Relaxed crystal structures

Gd5Y3O12 (I212121), relaxed in r2SCAN:
{"group": "I2_12_12_1", "cell": {"a": 10.723, "b": 10.728, "c": 10.736}, "sites": [["Gd", "4a", 0.0322, 0, 0.25], ["Gd", "4b", 0.25, 0.4686, 0], ["Gd", "4b", 0.25, 0.9676, 0], ["Gd", "4c", 0, 0.25, 0.0316], ["Gd", "4c", 0, 0.25, 0.5331], ["Y", "4a", 0.5329, 0, 0.25], ["Y", "8d", 0.2488, 0.2498, 0.7507], ["O", "8d", 0.1088, 0.3497, 0.8779], ["O", "8d", 0.1113, 0.1528, 0.3788], ["O", "8d", 0.1195, 0.1092, 0.6536], ["O", "8d", 0.1216, 0.3893, 0.1522], ["O", "8d", 0.1518, 0.3792, 0.6122], ["O", "8d", 0.1525, 0.1214, 0.1103]]}

YScO2S (P3m1), relaxed in r2SCAN:
{"group": "P3m1", "cell": {"a": 3.674, "c": 6.412}, "sites": [["S", "1a", 0, 0, 0], ["Y", "1b", "1/3", "2/3", 0.2922], ["O", "1c", "2/3", "1/3", 0.394], ["O", "1b", "1/3", "2/3", 0.6505], ["Sc", "1c", "2/3", "1/3", 0.7224]]}

YAl3O6 (C2/m), relaxed in r2SCAN:
{"group": "C2/m", "cell": {"a": 4.867, "b": 8.429, "c": 5.569, "beta": 106.77}, "sites": [["Y", "2c", 0, 0, 0.5], ["Al", "2b", 0, 0.5, 0], ["Al", "4g", 0, 0.1701, 0], ["O", "4i", 0.2219, 0, 0.1922], ["O", "8j", 0.2321, 0.3372, 0.1866]]}

YAl3O6 (Cmcm), relaxed in r2SCAN:
{"group": "Cmcm", "cell": {"a": 8.42, "b": 4.859, "c": 10.677}, "sites": [["Y", "4c", 0, 0.6637, 0.25], ["Al", "4a", 0, 0, 0], ["Al", "8e", 0.33, 0, 0], ["O", "8f", 0, 0.3423, 0.0962], ["O", "16h", 0.3374, 0.3293, 0.0932]]}

YMg2SbO6 (C2/m), relaxed in r2SCAN:
{"group": "C2/m", "cell": {"a": 5.177, "b": 9.219, "c": 5.543, "beta": 104.71}, "sites": [["Y", "2c", 0, 0, 0.5], ["Sb", "2b", 0, 0.5, 0], ["Mg", "4g", 0, 0.1741, 0], ["O", "4i", 0.2272, 0, 0.2036], ["O", "8j", 0.225, 0.3475, 0.2035]]}

YBe3O3F3 (R3), relaxed in r2SCAN:
{"group": "R3", "cell": {"a": 4.692, "c": 15.875}, "sites": [["Y", "3a", 0, 0, 0], ["O", "9b", 0.6734, 0.0011, 0.1098], ["Be", "9b", 0.3401, -0.0031, 0.1436], ["F", "9b", 0.3428, 0.0046, 0.9096]]}

Be3ScO3F3 (R3), relaxed in r2SCAN:
{"group": "R3", "cell": {"a": 4.668, "c": 14.795}, "sites": [["Sc", "3a", 0, 0, 0], ["O", "9b", 0.6772, 0.0003, 0.1046], ["Be", "9b", 0.3433, -0.0019, 0.1406], ["F", "9b", 0.3333, 0.0074, 0.914]]}

YHfONS (P3m1), relaxed in r2SCAN:
{"group": "P3m1", "cell": {"a": 3.662, "c": 6.55}, "sites": [["S", "1a", 0, 0, 0], ["Y", "1b", "1/3", "2/3", 0.2898], ["O", "1c", "2/3", "1/3", 0.3858], ["N", "1b", "1/3", "2/3", 0.6486], ["Hf", "1c", "2/3", "1/3", 0.7132]]}
